Relaxed crystal structures

Cd3ZnS4 (P-43m), relaxed in HSE06:
{"group": "P-43m", "cell": {"a": 5.77}, "sites": [["Cd", "3c", 0, 0.5, 0.5], ["Zn", "1a", 0, 0, 0], ["S", "4e", 0.2375, 0.2375, 0.2375]]}

SrPb3S4 (R-3m), relaxed in HSE06:
{"group": "R-3m", "cell": {"a": 4.234, "c": 41.566}, "sites": [["Sr", "3a", 0, 0, 0], ["Pb", "3b", 0, 0, 0.5], ["Pb", "6c", 0, 0, 0.2496], ["S", "6c", 0, 0, 0.1253], ["S", "6c", 0, 0, 0.375]]}

SrPb3S4 (Pm-3m), relaxed in HSE06:
{"group": "Pm-3m", "cell": {"a": 5.983}, "sites": [["Sr", "1a", 0, 0, 0], ["Pb", "3c", 0, 0.5, 0.5], ["S", "1b", 0.5, 0.5, 0.5], ["S", "3d", 0.5, 0, 0]]}

Sr3CaS4 (Cmmm), relaxed in HSE06:
{"group": "Cmmm", "cell": {"a": 8.426, "b": 11.913, "c": 4.213}, "sites": [["Sr", "2a", 0, 0, 0], ["Sr", "4f", 0.25, 0.25, 0.5], ["Ca", "2b", 0.5, 0, 0], ["S", "4h", 0.2582, 0, 0.5], ["S", "4i", 0, 0.2543, 0]]}
